Relaxed structures: amorphous Si62Ba38 oxynitride with 36% N

A learned potential made each cell by melting and quenching, and DFT then relaxed it at 0 K.

A cell of the glass, with its volume free (Ba15N20O35Si25), relaxed in r2SCAN+rVV10:
95
Lattice="11.4645 0 0 0 11.4645 0 0 0 11.4645" pbc="T T T"
N 0.68 0.141 0.05
Ba 5.477 3.979 0.06
Si 4.959 11.014 0.054
N 3.464 0.225 0.493
Si 10.446 7.425 0.56
N 3.091 2.9 0.719
N 8.893 6.976 0.723
N 10.659 9.2 0.688
Si 2.203 4.241 1.229
Si 7.296 6.654 1.161
Si 1.929 11.414 1.218
Si 6.427 0.923 1.449
O 3.273 5.474 1.38
N 5.915 10.69 1.497
Si 3.678 1.666 1.629
O 0.136 6.765 1.556
O 7.934 1.339 1.814
N 1.435 9.876 1.903
Ba 10.627 2.068 2.034
O 6.867 5.295 2.009
N 6.683 8.039 1.987
N 3.998 8.645 2.115
N 5.257 1.902 2.187
Si 5.563 9.227 2.326
Si 11.103 9.782 2.325
O 1.226 3.94 2.473
N 2.262 0.993 2.565
O 10.424 11.155 2.735
Si 2.619 9.061 2.907
Si 0.285 7.192 3.124
Ba 4.642 6.272 3.389
N 10.848 8.567 3.443
O 1.867 7.668 3.497
Ba 7.111 3.159 3.652
O 5.729 9.628 3.97
Si 2.556 0.415 4.126
O 11.316 6.006 4.164
Ba 8.341 8.988 4.201
N 3.032 10.198 4.268
O 9.941 3.675 4.46
O 3.732 1.426 4.641
Ba 1.363 3.494 4.923
Si 10.176 5.17 5.016
O 8.76 6.001 5.006
O 6.198 4.983 5.108
Si 4.57 9.948 5.073
O 1.304 0.712 5.163
Si 7.348 5.809 5.863
O 6.735 7.333 5.893
O 4.441 8.599 6.036
Ba 0.396 8.958 5.976
Si 4.422 1.34 6.158
O 5.673 2.347 6.226
N 5.079 11.175 6.152
O 10.886 5.082 6.51
O 2.085 5.323 6.505
O 9.31 8.773 6.527
Si 1.52 0.894 6.854
N 8.121 11.285 6.896
Si 5.717 8.025 6.99
N 3.091 1.487 7.217
Ba 8.296 2.602 7.248
Si 6.462 11.041 7.218
O 7.665 5.184 7.305
O 0.333 1.836 7.411
Si 0.767 5.655 7.384
Ba 4.709 4.489 7.546
Si 8.382 9.662 7.495
O 1.278 10.866 7.459
N 6.619 9.338 7.55
N 0.497 7.244 7.896
O 5.103 7.09 8.113
Ba 3.46 9.955 8.422
O 5.948 0.418 8.544
O 0.83 4.693 8.763
Ba 10.525 0.117 8.935
O 8.933 9.476 9.028
O 6.32 2.935 9.262
Ba 8.46 6.699 9.293
Si 0.679 7.651 9.505
O 8.326 1.261 9.599
Si 6.709 1.41 9.67
O 3.341 4.539 9.741
Ba 2.291 2.026 9.869
Si 1.852 5.096 9.983
N 1.102 9.236 9.95
O 1.929 6.719 10.106
O 10.87 7.123 10.444
O 4.916 9.792 10.503
O 6.561 6.451 11.13
Ba 4.204 7.384 11.106
N 6.058 0.873 11.158
O 1.203 4.445 11.324
Si 0.515 9.913 11.323
Ba 8.009 9.786 11.435

A cell of the glass, with its volume free (Ba15N20O35Si25), relaxed in r2SCAN+rVV10:
95
Lattice="11.4051 0 0 0 11.4051 0 0 0 11.4051" pbc="T T T"
O 1.503 1.869 0.537
Ba 7.592 4.875 0.632
O 5.155 6.25 0.771
Ba 9.041 9.813 0.937
O 6.549 9.884 0.931
O 10.498 0.836 0.998
O 11.211 5.874 1.033
Si 1.387 5.309 1.203
O 3.773 2.759 1.538
Si 2.252 2.408 1.878
N 2.295 6.549 1.925
Ba 5.996 1.166 2.17
O 8.958 7.027 2.179
N 1.449 3.91 2.333
Si 10.519 6.499 2.377
Ba 4.818 8.624 2.485
O 6.755 3.495 2.691
Ba 4.233 4.875 2.902
N 0.07 7.776 3.023
O 2.135 1.291 3.085
O 8.124 11.301 3.253
N 10.535 5.08 3.369
O 6.88 5.915 3.376
Si 1.675 7.102 3.373
Si 7.903 7.179 3.511
Ba 10.809 0.844 3.757
Si 0.672 4.377 3.79
N 7.229 8.653 3.796
Si 7.015 4.279 4.08
O 2.678 8.152 4.145
O 4.371 1.907 4.256
Si 11.21 8.893 4.329
O 9.697 9.526 4.289
Si 8.079 10.063 4.271
Si 3.072 0.815 4.445
N 0.858 10.162 4.375
N 3.68 10.631 4.447
N 1.458 5.774 4.525
O 8.92 6.666 4.716
Si 9.582 5.143 4.777
N 8.437 3.995 4.907
N 0.488 3.138 4.965
Si 2.36 9.656 4.994
N 5.743 4.257 5.171
Si 4.686 3.001 5.504
N 0.029 7.893 5.736
O 7.768 10.458 5.837
N 2.211 1.132 5.866
Si 0.555 6.268 5.923
Si 1.939 2.767 6.042
N 3.26 3.759 5.977
N 10.622 5.162 6.211
Si 10.999 3.462 6.441
O 5.376 1.877 6.563
Ba 8.942 8.205 6.66
N 2.331 9.293 6.716
Ba 5.263 10.461 6.732
O 9.809 2.616 7.09
Ba 4.135 6.054 7.186
Si 0.979 8.355 7.184
O 1.43 6.635 7.287
O 0.951 3.181 7.388
Ba 7.753 4.326 7.436
O 6.586 7.814 7.692
Ba 9.073 0.266 8.224
Si 5.197 2.249 8.152
O 5.417 3.842 8.334
Ba 1.75 0.228 8.387
N 11.331 8.768 8.442
O 6.559 1.46 8.768
O 3.865 1.664 8.795
O 9.769 6.435 8.973
Si 7.043 8.309 9.153
O 8.647 8.769 9.222
Si 10.171 7.939 9.454
O 6.354 9.767 9.488
Ba 11.167 4.312 9.724
O 4.086 6.472 9.714
N 10.953 1.328 9.994
O 6.627 7.253 10.321
Si 6.685 1.315 10.45
Ba 3.975 3.837 10.551
N 8.238 0.724 10.756
Si 4.978 7.196 10.85
O 5.452 0.253 10.893
O 10.499 8.175 10.998
Ba 1.708 8.292 10.994
Si 5.636 10.004 11.002
Si 9.621 1.643 11.093
O 1.767 4.919 11.119
N 4.436 8.816 11.143
O 1.197 10.771 11.135
O 6.319 2.708 11.158
Si 0.449 0.747 11.341
O 9.411 3.228 11.296

A cell of the glass, with its volume free (Ba15N20O37Si26), relaxed in r2SCAN+rVV10:
98
Lattice="11.4655 0 0 0 11.4655 0 0 0 11.4655" pbc="T T T"
N 3.026 8.62 0.015
O 6.056 1.876 0.114
O 2.736 11.413 0.545
O 8.905 5.943 0.748
Ba 0.971 1.869 0.898
Si 11.128 8.965 1.067
Si 2.57 9.868 1.061
N 11.281 7.308 1.185
Ba 7.928 2.921 1.648
Si 8.945 11.105 1.635
N 9.548 9.406 1.737
Si 10.127 6.283 1.804
N 0.997 9.682 1.87
Ba 4.821 0.837 2.076
N 9.995 0.87 2.13
O 10.936 4.863 2.199
O 3.164 5.44 2.202
O 5.407 3.994 2.335
N 7.407 11.28 2.317
Ba 5.307 7.175 2.388
O 3.543 9.9 2.399
O 3.019 2.721 2.592
Si 3.853 4.09 2.831
N 9.39 6.986 3.257
Si 9.441 8.697 3.302
Si 0.745 10.111 3.498
O 5.62 9.617 3.569
O 0.669 0.267 3.692
Si 10.668 1.126 3.651
Si 10.562 4.081 3.666
Si 6.978 10.47 3.743
N 11.321 2.653 3.865
N 8.87 4.34 3.851
Ba 1.511 6.871 3.875
Si 3.753 9.681 4.041
N 10.802 9.395 4.184
N 8.292 9.506 4.299
N 3.79 8.018 4.365
O 1.936 9.577 4.418
O 3.825 4.237 4.537
Si 9.304 5.832 4.579
O 10.981 5.307 4.783
O 6.578 0.063 5.02
N 9.737 0.509 5.041
N 3.842 11.091 5.007
O 5.564 6.252 5.103
Si 9.615 10.244 5.136
Ba 2.177 1.93 5.192
Ba 7.49 2.695 5.348
Si 4.615 5.038 5.744
Si 4.491 7.461 5.735
Si 5.148 0.105 5.888
O 8.86 6.255 6.033
O 4.983 1.72 6.2
N 3.529 6.15 6.511
O 9.665 9.619 6.643
Si 9.966 1.16 6.688
N 5.616 4.188 6.761
O 9.472 2.693 6.924
N 5.164 8.364 6.904
Ba 1.516 9.859 7.104
N 0.024 0.716 7.155
Si 4.954 2.827 7.441
O 5.293 11.017 7.441
O 8.666 0.328 7.476
Ba 7.011 6.503 7.606
O 1.323 7.333 7.597
O 3.319 2.929 7.73
Ba 10.771 5.077 7.731
Si 2.629 6.477 7.929
Si 8.726 10.18 7.873
Si 5.695 9.489 7.956
N 7.331 9.416 8.321
O 2.024 5.051 8.562
Si 0.58 1.111 8.704
O 0.873 2.789 8.664
O 2.012 0.351 8.815
O 5.698 2.381 8.77
Si 2.315 3.473 8.914
O 9.694 10.042 9.172
O 3.477 7.037 9.257
O 4.855 9.352 9.431
O 8.703 6.341 9.564
Ba 8.016 1.707 9.667
Ba 4.201 0.493 9.921
N 11.017 0.883 10.048
O 2.876 3.321 10.405
Si 4.182 8.113 10.368
Si 10.328 10.901 10.413
O 10.746 4.907 10.464
O 8.158 3.994 10.717
Si 9.189 5.257 10.676
Ba 7.889 8.472 10.826
Ba 5.342 4.147 10.957
O 5.442 7.293 11.028
O 11.171 9.659 11.061
Ba 1.619 5.974 11.321
O 8.958 11.16 11.391

A cell of the glass, with its volume free (Ba17N22O38Si27), relaxed in r2SCAN+rVV10:
104
Lattice="11.7698 0 0 0 11.7698 0 0 0 11.7698" pbc="T T T"
Ba 11.421 11.031 0.132
O 6.826 2.815 0.237
N 3.386 6.931 0.268
O 9.182 3.654 0.365
O 8.913 7.066 0.399
N 6.16 7.498 0.445
O 4.283 9.46 0.425
Si 7.635 4.13 0.728
O 11.556 3.426 1.062
O 10.067 1.139 1.179
O 6.431 0.425 1.304
Si 10.155 2.709 1.329
Si 2.011 7.312 1.321
Ba 7.12 9.851 1.518
O 4.404 3.759 1.667
O 1.204 0.461 1.843
N 2.15 8.856 2.039
O 7.517 4.832 2.116
Ba 10.396 5.81 2.112
Si 3.784 9.611 2.055
Ba 2.069 3.463 2.188
N 1.475 6.176 2.403
N 11.185 9.295 2.6
N 3.722 11.192 2.572
Ba 5.217 5.967 2.753
O 9.686 3.151 2.869
O 4.8 8.689 2.927
Si 2.27 0.068 3.013
Ba 5.267 1.629 3.186
Si 0.967 9.128 3.28
Ba 11.038 0.46 3.545
Si 9.979 9.035 3.703
O 1.404 10.607 3.944
O 8.338 1.215 4.015
O 2.333 1.366 4.012
O 6.479 11.091 3.96
Si 1.623 6.349 4.069
N 9.054 10.315 4.091
Si 8.927 2.762 4.266
Si 7.907 11.468 4.518
O 0.151 5.612 4.632
N 9.843 7.616 4.571
N 0.949 7.956 4.617
N 3.023 5.75 4.697
N 7.864 3.799 4.985
O 10.304 2.418 5.19
Si 11.308 7.036 5.221
Ba 5.325 9.421 5.438
O 5.481 6.611 5.513
Si 4.004 6.172 5.994
N 5.57 2.391 6.05
O 7.883 11.427 6.161
Ba 1.879 2.709 6.258
Si 7.177 3.099 6.352
Ba 7.831 6.237 6.414
Ba 1.982 10.091 6.571
O 4.274 11.609 6.669
Si 10.104 2.604 6.831
O 10.973 6.824 6.843
O 10.13 4.268 6.999
Si 5.065 1.13 7.14
N 8.434 2.096 7.121
N 3.239 7.263 7.148
Ba 9.511 9.52 7.054
N 3.815 4.794 7.158
Si 5.007 3.612 7.317
Si 7.918 0.514 7.599
N 6.586 4.172 7.605
N 1.033 4.915 7.623
O 11.541 10.812 7.633
O 1.821 0.625 7.728
O 6.826 8.558 7.662
N 11.234 1.902 7.782
Si 11.175 5.362 7.808
Si 2.454 5.726 7.873
O 6.347 0.68 8.04
O 4.26 2.297 8.124
Si 0.275 0.481 8.276
N 8.787 11.362 8.645
Si 3.429 7.896 8.801
O 2.642 9.288 8.927
Si 6.502 8.532 9.243
N 10.517 5.463 9.335
Ba 8.521 3.65 9.439
N 2.598 6.486 9.411
N 4.899 8.035 9.752
O 0.471 0.516 9.913
O 7.608 7.433 9.885
Ba 3.367 11.583 9.865
O 6.758 9.986 9.989
Si 8.118 10.986 10.125
Ba 0.26 3.247 10.192
Ba 10.512 7.744 10.325
O 7.573 0.659 10.727
O 4.975 1.39 10.981
Ba 4.63 3.948 10.992
Si 2.217 6.148 10.998
O 9.087 10.185 11.142
O 2.106 4.569 11.248
O 7.253 5.178 11.247
Si 7.477 6.846 11.457
Si 4.708 7.968 11.537
Si 6.395 1.222 11.709
O 0.96 7.048 11.723
